Relaxed point defects in ScCoSi (Pnma)

Each is one defect in a periodic cell, named by the atoms that it adds and removes. Nearby atoms may have rearranged, and its site needn't be the most stable one. Unless it was free, the lattice is the bulk crystal's, which may come from another functional.

One Sc vacancy (Co16Sc15Si16, net moment 0.1 μB), relaxed in r2SCAN:
47
Lattice="-6.4449 0.0107 6.7891 6.4449 -0.0107 6.7891 6.4316 7.9469 0" pbc="T T T"
Co 0.97 0.99 0.416
Sc 3.276 2.978 1.308
Sc 6.478 6.991 2.124
Si 1.896 4.971 2.621
Si 1.913 0.989 2.681
Co 4.205 4.982 2.968
Co 2.295 3.003 3.769
Co 8.733 6.929 3.769
Co 2.228 6.963 3.767
Si 4.554 2.978 4.123
Si 4.526 6.98 4.116
Sc 6.366 4.948 4.708
Sc -0.079 4.998 4.706
Sc 3.12 0.992 5.419
Sc 3.128 4.968 5.428
Sc -3.239 1.005 5.46
Si 1.236 2.914 5.925
Si 7.679 7.019 5.931
Si 7.763 2.965 6.032
Si 1.312 6.971 6.033
Co -1.01 2.967 6.361
Co 5.476 2.974 6.372
Co 5.427 6.974 6.356
Co 0.947 0.994 7.163
Co 0.976 4.964 7.159
Co 7.42 4.964 7.158
Si -1.322 0.994 7.543
Si 5.117 0.984 7.525
Si -1.316 4.984 7.508
Si 5.127 4.95 7.506
Sc 3.251 2.978 8.056
Sc 3.269 6.947 8.096
Sc 9.692 6.939 8.058
Sc 0.057 2.989 8.819
Sc 6.496 6.938 8.816
Sc 6.485 2.925 8.914
Si 1.889 0.989 9.4
Si 1.896 4.964 9.412
Co 4.141 0.989 9.745
Co -2.235 0.997 9.766
Co 4.204 4.949 9.758
Co 2.238 2.977 10.557
Si 4.536 2.958 10.907
Si 4.547 6.958 10.914
Sc -0.05 0.998 11.495
Sc 3.129 4.975 12.219
Co 5.47 6.956 13.165

One Co vacancy (Co15Sc16Si16, net moment 1.9 μB), relaxed in r2SCAN:
47
Lattice="-6.4449 0.0107 6.7891 6.4449 -0.0107 6.7891 6.4316 7.9469 0" pbc="T T T"
Sc 3.322 2.994 1.359
Sc 6.504 7.008 2.01
Si 1.888 4.976 2.658
Si 1.937 0.99 2.811
Co 4.188 4.97 2.974
Co 2.251 3.002 3.815
Co 8.688 6.933 3.817
Co 2.228 6.977 3.808
Si 4.548 2.987 4.138
Si 4.539 6.964 4.13
Sc -0.06 1.003 4.712
Sc -0.069 4.962 4.716
Sc 6.371 4.987 4.713
Sc -3.248 1.003 5.483
Sc 3.154 0.998 5.478
Sc 3.168 4.982 5.465
Si 7.758 3.015 6.038
Si 1.312 6.93 6.05
Si 1.315 2.989 6.058
Si 7.751 6.951 6.056
Co 5.43 3.013 6.347
Co -0.982 2.976 6.387
Co 5.453 6.969 6.385
Co 0.956 0.993 7.195
Co 0.973 4.98 7.222
Co 7.419 4.951 7.219
Si 5.082 0.985 7.44
Si -1.325 0.995 7.542
Si -1.324 4.975 7.533
Si 5.122 4.961 7.533
Sc 3.287 2.969 8.111
Sc 3.315 6.935 8.147
Sc 9.725 6.95 8.11
Sc 6.512 2.91 8.798
Sc 0.062 2.967 8.857
Sc 6.501 6.959 8.855
Si 1.894 0.991 9.442
Si 1.889 4.959 9.447
Co -2.236 0.995 9.784
Co 4.218 0.987 9.756
Co 4.186 4.956 9.763
Co 2.238 2.969 10.597
Si 4.547 2.974 10.922
Si 4.54 6.951 10.925
Sc -0.051 1 11.632
Sc 3.164 4.961 12.251
Co 5.42 6.92 13.137

One Si vacancy (Co16Sc16Si15, net moment 0.4 μB), relaxed in r2SCAN:
47
Lattice="-6.4449 0.0107 6.7891 6.4449 -0.0107 6.7891 6.4316 7.9469 0" pbc="T T T"
Co 1.005 0.992 0.411
Sc 3.296 2.939 1.336
Sc 6.489 6.959 2.082
Si 1.875 4.983 2.626
Si 1.884 0.991 2.674
Co 4.163 4.968 2.987
Co 2.224 3.01 3.803
Co 8.665 6.921 3.802
Co 2.217 6.967 3.792
Si 4.531 2.991 4.136
Si 4.505 6.964 4.129
Sc -0.063 4.985 4.703
Sc 6.381 4.956 4.703
Sc -0.073 1.002 4.768
Sc -3.255 1.004 5.496
Sc 3.143 0.996 5.486
Sc 3.15 4.98 5.477
Si 7.766 2.97 6.046
Si 1.315 6.967 6.047
Si 1.297 2.999 6.059
Si 7.733 6.939 6.059
Co -1 3.106 6.308
Co 5.429 6.836 6.307
Co 5.467 2.972 6.385
Co 1.125 0.995 7.182
Co 7.402 4.943 7.206
Co 0.96 4.988 7.208
Si 5.137 0.983 7.533
Si -1.335 4.98 7.553
Si 5.109 4.955 7.552
Sc 3.273 2.958 8.115
Sc 3.293 6.994 8.123
Sc 9.712 6.957 8.113
Sc 0.011 2.877 8.748
Sc 6.454 7.043 8.754
Sc 6.496 2.959 8.871
Si 1.875 4.953 9.413
Si 1.897 0.988 9.458
Co 4.187 0.988 9.781
Co 4.163 4.966 9.777
Co -2.312 0.998 9.91
Co 2.226 2.974 10.581
Si 4.511 2.974 10.918
Si 4.524 6.945 10.928
Sc -0.052 0.998 11.499
Sc 3.148 4.965 12.265
Co 5.459 6.96 13.174
